Relaxed structures from a DFT study of HNEtMe adsorbed on Si(100)-(2×1), with one OH and one H on each dimer, and every OH on the same side of the row

They can include metastable forms and reference structures, such as a clean host or a free molecule. Learned potentials proposed many of the starting structures, and made any amorphous part.

A slab (C3H33NO4Si56), relaxed in r2SCAN+rVV10 with the first 32 atoms held:
97
Lattice="10.8715 0 0 0 10.8715 0 0 0 32" pbc="T T F"
H 0.806 0.806 5.006
H 6.239 0.804 5
H 1.912 1.912 5.006
H 7.35 1.914 5
H 3.524 3.524 5.006
H 8.957 3.522 5
H 4.63 4.63 5.006
H 10.068 4.632 5
H 0.804 6.239 5
H 6.242 6.242 5.006
H 7.348 7.348 5.006
H 1.914 7.35 5
H 3.522 8.957 5
H 8.959 8.959 5.006
H 4.632 10.068 5
H 10.066 10.066 5.006
Si 0 0 5.928
Si 5.436 0 5.928
Si 2.718 2.718 5.928
Si 8.154 2.718 5.928
Si 0 5.436 5.928
Si 5.436 5.436 5.928
Si 2.718 8.154 5.928
Si 8.154 8.154 5.928
Si 4.077 1.359 7.287
Si 9.513 1.359 7.287
Si 1.359 4.077 7.287
Si 6.795 4.077 7.287
Si 4.077 6.795 7.287
Si 9.513 6.795 7.287
Si 1.359 9.513 7.287
Si 6.795 9.513 7.287
Si 8.129 0.022 8.644
Si 5.45 2.692 8.643
Si 10.851 2.743 8.645
Si 8.184 5.419 8.642
Si 2.693 5.457 8.644
Si 0.016 8.126 8.642
Si 5.414 8.179 8.644
Si 2.743 10.859 8.644
Si 1.369 1.373 9.927
Si 4.06 4.064 9.924
Si 6.808 6.806 9.918
Si 9.504 9.502 9.92
Si 6.787 1.356 10.078
Si 9.521 4.085 10.082
Si 1.35 6.788 10.08
Si 4.082 9.524 10.077
Si 5.468 5.405 11.198
Si 0.027 10.843 11.208
Si 2.703 2.731 11.287
Si 8.148 8.161 11.272
Si 5.436 0.002 11.496
Si 8.159 2.713 11.456
Si 0.009 5.428 11.505
Si 2.715 8.158 11.451
Si 9.602 1.268 12.647
Si 4.163 6.709 12.627
Si 4 1.427 12.747
Si 6.734 4.132 12.716
Si 9.446 6.865 12.741
Si 1.3 9.575 12.724
Si 1.408 4.004 12.816
Si 6.859 9.456 12.781
Si 4.939 3.226 13.94
Si 3.263 4.973 13.927
Si 7.639 5.934 13.929
Si 5.9 7.615 13.917
Si 10.372 8.667 13.94
Si 8.684 10.408 13.948
Si 2.2 0.502 13.95
Si 0.432 2.173 13.994
H 2.577 0.096 15.34
H 5.314 2.884 15.347
H 7.963 5.566 15.342
H 10.748 8.309 15.343
O 5.246 7.873 15.44
O 8.309 0.059 15.48
O 10.668 2.425 15.48
O 2.945 5.561 15.467
H 3.515 6.301 15.717
H 8.873 0.784 15.783
H 5.76 8.416 16.045
H 0.194 3.2 16.064
H 10.222 5.759 16.339
H 1.485 4.818 16.513
N 0.726 4.32 16.98
H 2.162 2.032 17.098
C 10.51 5.253 17.261
H 3.246 3.402 17.365
H 9.643 4.705 17.634
C 2.452 2.802 17.815
H 10.79 6.01 18.004
C 1.264 3.672 18.179
H 0.465 3.067 18.619
H 2.857 2.309 18.699
H 1.55 4.423 18.93

A slab (C3H33NO4Si56), relaxed in r2SCAN+rVV10 with the first 32 atoms held:
97
Lattice="10.8715 0 0 0 10.8715 0 0 0 32" pbc="T T F"
H 0.806 0.806 5.006
H 6.239 0.804 5
H 1.912 1.912 5.006
H 7.35 1.914 5
H 3.524 3.524 5.006
H 8.957 3.522 5
H 4.63 4.63 5.006
H 10.068 4.632 5
H 0.804 6.239 5
H 6.242 6.242 5.006
H 7.348 7.348 5.006
H 1.914 7.35 5
H 3.522 8.957 5
H 8.959 8.959 5.006
H 4.632 10.068 5
H 10.066 10.066 5.006
Si 0 0 5.928
Si 5.436 0 5.928
Si 2.718 2.718 5.928
Si 8.154 2.718 5.928
Si 0 5.436 5.928
Si 5.436 5.436 5.928
Si 2.718 8.154 5.928
Si 8.154 8.154 5.928
Si 4.077 1.359 7.287
Si 9.513 1.359 7.287
Si 1.359 4.077 7.287
Si 6.795 4.077 7.287
Si 4.077 6.795 7.287
Si 9.513 6.795 7.287
Si 1.359 9.513 7.287
Si 6.795 9.513 7.287
Si 8.133 0.025 8.643
Si 5.461 2.705 8.644
Si 10.848 2.739 8.644
Si 8.168 5.41 8.644
Si 2.697 5.46 8.645
Si 0.029 8.136 8.643
Si 5.411 8.175 8.644
Si 2.734 10.844 8.643
Si 1.351 1.349 9.921
Si 4.085 4.09 9.926
Si 6.779 6.783 9.924
Si 9.524 9.523 9.919
Si 6.8 1.368 10.077
Si 9.507 4.074 10.077
Si 1.367 6.803 10.082
Si 4.068 9.504 10.08
Si 2.743 2.691 11.21
Si 8.183 8.124 11.204
Si 10.867 0.005 11.271
Si 5.421 5.449 11.283
Si 5.434 0.001 11.452
Si 8.156 2.718 11.492
Si 0.006 5.431 11.456
Si 2.727 8.145 11.505
Si 6.877 9.426 12.638
Si 4.017 1.418 12.722
Si 1.444 3.986 12.652
Si 6.722 4.143 12.739
Si 9.454 6.851 12.718
Si 1.294 9.582 12.743
Si 9.575 1.299 12.778
Si 4.125 6.718 12.814
Si 2.217 0.513 13.941
Si 0.527 2.249 13.948
Si 4.925 3.215 13.941
Si 7.657 5.94 13.935
Si 5.976 7.682 13.929
Si 10.359 8.653 13.932
Si 8.619 10.332 13.92
Si 3.157 4.879 13.988
H 2.59 0.161 15.346
H 5.298 2.824 15.337
H 8.023 5.597 15.345
H 10.684 8.291 15.345
O 7.979 10.597 15.447
O 0.145 2.766 15.482
O 2.546 5.109 15.49
O 5.659 8.236 15.482
H 0.718 3.479 15.796
H 6.235 8.963 15.751
H 8.509 0.255 16.05
H 3.166 5.609 16.162
H 1.918 7.742 16.365
H 4.692 6.998 16.706
H 3.204 8.894 16.741
N 4.066 6.362 17.2
C 2.472 8.212 17.18
H 5.54 4.879 17.289
H 1.773 8.801 17.775
C 4.846 5.39 17.958
C 3.159 7.16 18.029
H 4.177 4.642 18.388
H 2.424 6.479 18.47
H 5.418 5.851 18.773
H 3.704 7.629 18.862

A slab (C3H33NO4Si56), relaxed in r2SCAN+rVV10 with the first 32 atoms held:
97
Lattice="10.8715 0 0 0 10.8715 0 0 0 32" pbc="T T F"
H 0.806 0.806 5.006
H 6.239 0.804 5
H 1.912 1.912 5.006
H 7.35 1.914 5
H 3.524 3.524 5.006
H 8.957 3.522 5
H 4.63 4.63 5.006
H 10.068 4.632 5
H 0.804 6.239 5
H 6.242 6.242 5.006
H 7.348 7.348 5.006
H 1.914 7.35 5
H 3.522 8.957 5
H 8.959 8.959 5.006
H 4.632 10.068 5
H 10.066 10.066 5.006
Si 0 0 5.928
Si 5.436 0 5.928
Si 2.718 2.718 5.928
Si 8.154 2.718 5.928
Si 0 5.436 5.928
Si 5.436 5.436 5.928
Si 2.718 8.154 5.928
Si 8.154 8.154 5.928
Si 4.077 1.359 7.287
Si 9.513 1.359 7.287
Si 1.359 4.077 7.287
Si 6.795 4.077 7.287
Si 4.077 6.795 7.287
Si 9.513 6.795 7.287
Si 1.359 9.513 7.287
Si 6.795 9.513 7.287
Si 8.131 0.021 8.644
Si 5.454 2.689 8.642
Si 10.85 2.742 8.643
Si 8.178 5.423 8.644
Si 2.693 5.46 8.642
Si 0.014 8.131 8.645
Si 5.415 8.177 8.645
Si 2.747 10.853 8.644
Si 1.367 1.366 9.919
Si 4.072 4.073 9.915
Si 6.802 6.807 9.928
Si 9.496 9.502 9.93
Si 6.788 1.349 10.079
Si 9.518 4.086 10.075
Si 1.355 6.797 10.076
Si 4.083 9.517 10.083
Si 5.458 5.412 11.215
Si 0.027 10.844 11.214
Si 2.714 2.729 11.255
Si 8.134 8.167 11.286
Si 8.154 2.717 11.449
Si 0.002 5.444 11.485
Si 2.726 8.147 11.466
Si 5.448 10.855 11.501
Si 9.588 1.271 12.648
Si 4.016 1.433 12.718
Si 6.741 4.136 12.717
Si 4.172 6.711 12.669
Si 9.441 6.865 12.739
Si 1.297 9.565 12.729
Si 1.425 4.026 12.76
Si 6.843 9.435 12.823
Si 2.198 0.528 13.899
Si 0.46 2.203 13.908
Si 4.942 3.222 13.928
Si 3.251 4.954 13.938
Si 7.655 5.922 13.944
Si 10.365 8.663 13.946
Si 5.905 7.588 14.014
Si 8.681 10.406 13.953
H 2.526 0.224 15.327
H 5.305 2.853 15.333
H 8.031 5.527 15.336
H 10.732 8.299 15.348
O 10.733 2.487 15.446
O 8.329 0.086 15.486
O 2.859 5.424 15.489
O 5.398 7.742 15.559
H 8.901 0.805 15.778
H 3.511 6.028 15.869
H 0.368 3.09 15.998
H 5.067 8.629 15.977
H 2.58 8.131 16.218
H 4.044 10.512 16.455
H 6.348 0.003 16.869
H 1.773 9.538 16.908
N 4.562 9.775 16.925
C 2.379 8.662 17.151
C 5.737 10.336 17.591
H 1.782 8.01 17.788
C 3.668 9.061 17.843
H 6.338 9.516 17.988
H 4.21 8.175 18.188
H 5.468 0.132 18.419
H 3.453 9.672 18.732

A slab (C3H33NO4Si56), relaxed in r2SCAN+rVV10 with the first 32 atoms held:
97
Lattice="10.8715 0 0 0 10.8715 0 0 0 32" pbc="T T F"
H 0.806 0.806 5.006
H 6.239 0.804 5
H 1.912 1.912 5.006
H 7.35 1.914 5
H 3.524 3.524 5.006
H 8.957 3.522 5
H 4.63 4.63 5.006
H 10.068 4.632 5
H 0.804 6.239 5
H 6.242 6.242 5.006
H 7.348 7.348 5.006
H 1.914 7.35 5
H 3.522 8.957 5
H 8.959 8.959 5.006
H 4.632 10.068 5
H 10.066 10.066 5.006
Si 0 0 5.928
Si 5.436 0 5.928
Si 2.718 2.718 5.928
Si 8.154 2.718 5.928
Si 0 5.436 5.928
Si 5.436 5.436 5.928
Si 2.718 8.154 5.928
Si 8.154 8.154 5.928
Si 4.077 1.359 7.287
Si 9.513 1.359 7.287
Si 1.359 4.077 7.287
Si 6.795 4.077 7.287
Si 4.077 6.795 7.287
Si 9.513 6.795 7.287
Si 1.359 9.513 7.287
Si 6.795 9.513 7.287
Si 8.13 0.021 8.644
Si 5.45 2.692 8.644
Si 10.851 2.742 8.645
Si 8.183 5.419 8.643
Si 2.694 5.457 8.644
Si 0.017 8.125 8.642
Si 5.415 8.178 8.644
Si 2.744 10.858 8.643
Si 1.368 1.37 9.925
Si 4.06 4.065 9.926
Si 6.806 6.805 9.92
Si 9.505 9.502 9.918
Si 6.787 1.355 10.078
Si 9.52 4.084 10.081
Si 1.352 6.787 10.081
Si 4.082 9.521 10.078
Si 5.465 5.405 11.205
Si 0.028 10.84 11.207
Si 2.703 2.727 11.284
Si 8.149 8.161 11.27
Si 5.437 0 11.495
Si 8.159 2.712 11.455
Si 0.009 5.427 11.502
Si 2.717 8.156 11.454
Si 9.601 1.264 12.643
Si 4.16 6.707 12.64
Si 4.001 1.424 12.744
Si 6.736 4.131 12.718
Si 9.448 6.864 12.737
Si 1.301 9.573 12.725
Si 1.405 3.998 12.81
Si 6.859 9.454 12.78
Si 2.202 0.499 13.95
Si 4.939 3.222 13.939
Si 3.256 4.962 13.927
Si 7.643 5.935 13.927
Si 5.902 7.616 13.922
Si 10.372 8.663 13.94
Si 8.685 10.404 13.946
Si 0.433 2.163 13.988
H 2.576 0.106 15.344
H 5.309 2.878 15.347
H 7.975 5.572 15.339
H 10.746 8.302 15.344
O 5.265 7.884 15.45
O 8.311 0.058 15.478
O 10.666 2.401 15.476
O 2.912 5.521 15.472
H 8.889 0.771 15.785
H 3.48 6.251 15.752
H 5.779 8.447 16.037
H 0.185 3.156 16.085
H 10.244 5.725 16.352
H 1.436 4.787 16.525
N 0.7 4.283 17.017
H 8.903 3.744 17.104
C 10.471 5.217 17.293
C 9.229 4.512 17.808
H 2.182 3.131 17.93
H 8.417 5.23 17.929
H 10.793 5.988 18.009
C 1.279 3.671 18.212
H 0.581 2.956 18.647
H 9.402 4.042 18.777
H 1.538 4.415 18.977
